Relaxed surfaces of Sc2Te (P4/nmm)

Miller indices refer to the conventional cell with roughly a = 4.0 Å, c = 8.1 Å. A slab's termination, or an adsorbate's site, needn't be the most stable one. Unless it was free, the lattice is the bulk crystal's, which may come from another functional.

A (001) slab (16 Sc and 8 Te atoms), relaxed in RPBE:
24
Lattice="4.1819 0 0 0 4.1819 0 0 0 45.1165" pbc="T T F"
Sc 3.136 3.136 7.925
Te 1.045 1.045 8.004
Sc 3.136 1.045 10.359
Sc 1.045 3.136 10.359
Te 3.136 3.136 12.62
Sc 1.045 1.045 13.286
Sc 3.136 3.136 15.58
Te 1.045 1.045 16.262
Sc 3.136 1.045 18.495
Sc 1.045 3.136 18.495
Te 3.136 3.136 20.722
Sc 1.045 1.045 21.421
Sc 3.136 3.136 23.694
Te 1.045 1.045 24.394
Sc 3.136 1.045 26.621
Sc 1.045 3.136 26.621
Te 3.136 3.136 28.854
Sc 1.045 1.045 29.536
Sc 3.136 3.136 31.831
Te 1.045 1.045 32.497
Sc 3.136 1.045 34.758
Sc 1.045 3.136 34.758
Te 3.136 3.136 37.113
Sc 1.045 1.045 37.192

A (001) slab with CO2H added as an adsorbate (1 C, 1 H, 2 O, 64 Sc and 32 Te atoms, net moment 2.2 μB), relaxed in RPBE with the first 48 atoms held:
100
Lattice="8.3639 0 0 0 8.3639 0 0 0 45.1165" pbc="T T F"
Sc 3.136 3.136 6.675
Sc 7.318 3.136 6.675
Sc 3.136 7.318 6.675
Sc 7.318 7.318 6.675
Te 1.045 1.045 6.754
Te 5.227 1.045 6.754
Te 1.045 5.227 6.754
Te 5.227 5.227 6.754
Sc 3.136 1.045 9.109
Sc 7.318 1.045 9.109
Sc 1.045 3.136 9.109
Sc 5.227 3.136 9.109
Sc 3.136 5.227 9.109
Sc 7.318 5.227 9.109
Sc 1.045 7.318 9.109
Sc 5.227 7.318 9.109
Te 3.136 3.136 11.37
Te 7.318 3.136 11.37
Te 3.136 7.318 11.37
Te 7.318 7.318 11.37
Sc 1.045 1.045 12.036
Sc 5.227 1.045 12.036
Sc 1.045 5.227 12.036
Sc 5.227 5.227 12.036
Sc 3.136 3.136 14.33
Sc 7.318 3.136 14.33
Sc 3.136 7.318 14.33
Sc 7.318 7.318 14.33
Te 1.045 1.045 15.012
Te 5.227 1.045 15.012
Te 1.045 5.227 15.012
Te 5.227 5.227 15.012
Sc 3.136 1.045 17.245
Sc 7.318 1.045 17.245
Sc 1.045 3.136 17.245
Sc 5.227 3.136 17.245
Sc 3.136 5.227 17.245
Sc 7.318 5.227 17.245
Sc 1.045 7.318 17.245
Sc 5.227 7.318 17.245
Te 3.136 3.136 19.472
Te 7.318 3.136 19.472
Te 3.136 7.318 19.472
Te 7.318 7.318 19.472
Sc 1.045 1.045 20.171
Sc 5.227 1.045 20.171
Sc 1.045 5.227 20.171
Sc 5.227 5.227 20.171
Sc 3.135 3.135 22.442
Sc 7.319 3.135 22.442
Sc 3.136 7.317 22.443
Sc 7.319 7.317 22.443
Te 1.045 1.044 23.139
Te 5.227 1.045 23.138
Te 1.045 5.227 23.139
Te 5.227 5.226 23.138
Sc 3.136 1.044 25.365
Sc 7.318 1.044 25.365
Sc 1.045 3.135 25.363
Sc 5.227 3.135 25.362
Sc 3.136 5.226 25.365
Sc 7.318 5.226 25.365
Sc 1.045 7.317 25.365
Sc 5.227 7.317 25.362
Te 3.135 3.135 27.593
Te 7.32 3.135 27.593
Te 3.136 7.317 27.592
Te 7.319 7.317 27.592
Sc 1.045 1.042 28.29
Sc 5.227 1.045 28.269
Sc 1.045 5.228 28.289
Sc 5.227 5.224 28.266
Sc 3.128 3.134 30.561
Sc 7.325 3.134 30.561
Sc 3.122 7.316 30.564
Sc 7.331 7.316 30.564
Te 5.227 1.038 31.221
Te 5.227 5.232 31.218
Te 1.045 1.043 31.256
Te 1.045 5.223 31.253
Sc 5.226 3.138 33.412
Sc 3.137 1.008 33.477
Sc 7.316 1.008 33.477
Sc 1.045 3.134 33.537
Sc 3.137 5.255 33.476
Sc 7.316 5.255 33.476
Sc 1.045 7.313 33.533
Sc 5.227 7.314 33.513
Te 3.243 3.137 35.66
Te 7.21 3.137 35.658
Sc 5.227 0.982 35.924
Te 3.066 7.315 35.908
Te 7.387 7.315 35.907
Sc 5.227 5.293 35.958
Sc 1.044 5.058 36.235
Sc 1.044 1.186 36.253
O 1.041 2.329 38.067
C 1.041 3.618 38.128
O 1.036 4.11 39.405
H 1.034 3.341 40.022

A (001) slab with CO2H added as an adsorbate (1 C, 1 H, 2 O, 64 Sc and 32 Te atoms, net moment 2.6 μB), relaxed in RPBE with the first 48 atoms held:
100
Lattice="8.3639 0 0 0 8.3639 0 0 0 45.1165" pbc="T T F"
Sc 3.136 3.136 6.675
Sc 7.318 3.136 6.675
Sc 3.136 7.318 6.675
Sc 7.318 7.318 6.675
Te 1.045 1.045 6.754
Te 5.227 1.045 6.754
Te 1.045 5.227 6.754
Te 5.227 5.227 6.754
Sc 3.136 1.045 9.109
Sc 7.318 1.045 9.109
Sc 1.045 3.136 9.109
Sc 5.227 3.136 9.109
Sc 3.136 5.227 9.109
Sc 7.318 5.227 9.109
Sc 1.045 7.318 9.109
Sc 5.227 7.318 9.109
Te 3.136 3.136 11.37
Te 7.318 3.136 11.37
Te 3.136 7.318 11.37
Te 7.318 7.318 11.37
Sc 1.045 1.045 12.036
Sc 5.227 1.045 12.036
Sc 1.045 5.227 12.036
Sc 5.227 5.227 12.036
Sc 3.136 3.136 14.33
Sc 7.318 3.136 14.33
Sc 3.136 7.318 14.33
Sc 7.318 7.318 14.33
Te 1.045 1.045 15.012
Te 5.227 1.045 15.012
Te 1.045 5.227 15.012
Te 5.227 5.227 15.012
Sc 3.136 1.045 17.245
Sc 7.318 1.045 17.245
Sc 1.045 3.136 17.245
Sc 5.227 3.136 17.245
Sc 3.136 5.227 17.245
Sc 7.318 5.227 17.245
Sc 1.045 7.318 17.245
Sc 5.227 7.318 17.245
Te 3.136 3.136 19.472
Te 7.318 3.136 19.472
Te 3.136 7.318 19.472
Te 7.318 7.318 19.472
Sc 1.045 1.045 20.171
Sc 5.227 1.045 20.171
Sc 1.045 5.227 20.171
Sc 5.227 5.227 20.171
Sc 3.136 3.129 22.442
Sc 7.318 3.131 22.442
Sc 3.136 7.314 22.442
Sc 7.318 7.312 22.442
Te 1.044 1.039 23.139
Te 5.229 1.039 23.139
Te 1.047 5.221 23.138
Te 5.226 5.221 23.138
Sc 3.136 1.039 25.365
Sc 7.318 1.039 25.367
Sc 1.046 3.129 25.365
Sc 5.227 3.129 25.365
Sc 3.136 5.221 25.365
Sc 7.318 5.221 25.362
Sc 1.046 7.31 25.365
Sc 5.227 7.31 25.365
Te 3.136 3.123 27.595
Te 7.318 3.133 27.593
Te 3.136 7.314 27.595
Te 7.318 7.304 27.593
Sc 1.039 1.035 28.284
Sc 5.234 1.035 28.284
Sc 1.05 5.218 28.278
Sc 5.223 5.218 28.278
Sc 3.136 3.113 30.565
Sc 7.318 3.123 30.562
Sc 3.136 7.315 30.564
Sc 7.318 7.305 30.563
Te 1.039 1.032 31.242
Te 5.234 1.032 31.242
Te 1.048 5.214 31.237
Te 5.225 5.214 31.237
Sc 3.136 1.028 33.502
Sc 7.318 1.029 33.508
Sc 1.02 3.108 33.491
Sc 5.253 3.108 33.491
Sc 3.136 5.211 33.453
Sc 7.318 5.211 33.524
Sc 1.021 7.319 33.491
Sc 5.252 7.319 33.491
Te 3.136 3.176 35.684
Te 3.136 7.249 35.689
Te 7.318 3.059 35.876
Sc 1 5.215 35.917
Sc 5.273 5.215 35.917
Te 7.318 7.364 35.878
Sc 1.144 1.031 36.254
Sc 5.129 1.031 36.254
O 1.998 1.036 38.236
O 4.274 1.036 38.236
C 3.136 1.043 38.807
H 3.136 1.054 39.916

A (001) slab (64 Sc and 32 Te atoms), relaxed in RPBE with the first 48 atoms held:
96
Lattice="8.3639 0 0 0 8.3639 0 0 0 45.1165" pbc="T T F"
Sc 3.136 3.136 6.675
Sc 7.318 3.136 6.675
Sc 3.136 7.318 6.675
Sc 7.318 7.318 6.675
Te 1.045 1.045 6.754
Te 5.227 1.045 6.754
Te 1.045 5.227 6.754
Te 5.227 5.227 6.754
Sc 3.136 1.045 9.109
Sc 7.318 1.045 9.109
Sc 1.045 3.136 9.109
Sc 5.227 3.136 9.109
Sc 3.136 5.227 9.109
Sc 7.318 5.227 9.109
Sc 1.045 7.318 9.109
Sc 5.227 7.318 9.109
Te 3.136 3.136 11.37
Te 7.318 3.136 11.37
Te 3.136 7.318 11.37
Te 7.318 7.318 11.37
Sc 1.045 1.045 12.036
Sc 5.227 1.045 12.036
Sc 1.045 5.227 12.036
Sc 5.227 5.227 12.036
Sc 3.136 3.136 14.33
Sc 7.318 3.136 14.33
Sc 3.136 7.318 14.33
Sc 7.318 7.318 14.33
Te 1.045 1.045 15.012
Te 5.227 1.045 15.012
Te 1.045 5.227 15.012
Te 5.227 5.227 15.012
Sc 3.136 1.045 17.245
Sc 7.318 1.045 17.245
Sc 1.045 3.136 17.245
Sc 5.227 3.136 17.245
Sc 3.136 5.227 17.245
Sc 7.318 5.227 17.245
Sc 1.045 7.318 17.245
Sc 5.227 7.318 17.245
Te 3.136 3.136 19.472
Te 7.318 3.136 19.472
Te 3.136 7.318 19.472
Te 7.318 7.318 19.472
Sc 1.045 1.045 20.171
Sc 5.227 1.045 20.171
Sc 1.045 5.227 20.171
Sc 5.227 5.227 20.171
Sc 3.136 3.137 22.442
Sc 7.318 3.136 22.442
Sc 3.136 7.318 22.442
Sc 7.318 7.319 22.442
Te 1.046 1.046 23.139
Te 5.227 1.046 23.139
Te 1.045 5.228 23.138
Te 5.228 5.228 23.138
Sc 3.136 1.046 25.364
Sc 7.318 1.046 25.364
Sc 1.046 3.137 25.364
Sc 5.227 3.137 25.364
Sc 3.136 5.228 25.364
Sc 7.318 5.228 25.364
Sc 1.046 7.319 25.364
Sc 5.227 7.319 25.364
Te 3.136 3.137 27.595
Te 7.318 3.136 27.595
Te 3.136 7.318 27.595
Te 7.318 7.319 27.595
Sc 1.046 1.046 28.276
Sc 5.227 1.046 28.276
Sc 1.045 5.228 28.276
Sc 5.228 5.228 28.276
Sc 3.136 3.137 30.565
Sc 7.318 3.136 30.565
Sc 3.136 7.318 30.565
Sc 7.318 7.319 30.565
Te 1.046 1.045 31.233
Te 5.227 1.045 31.233
Te 1.045 5.227 31.233
Te 5.228 5.227 31.233
Sc 3.136 1.045 33.499
Sc 7.318 1.046 33.497
Sc 1.045 3.136 33.497
Sc 5.228 3.136 33.497
Sc 3.136 5.227 33.497
Sc 7.318 5.227 33.496
Sc 1.045 7.318 33.497
Sc 5.228 7.318 33.497
Te 3.136 3.135 35.845
Te 7.318 3.135 35.842
Te 3.136 7.317 35.845
Te 7.318 7.316 35.842
Sc 1.044 1.044 35.927
Sc 5.229 1.044 35.927
Sc 1.046 5.226 35.927
Sc 5.227 5.226 35.927
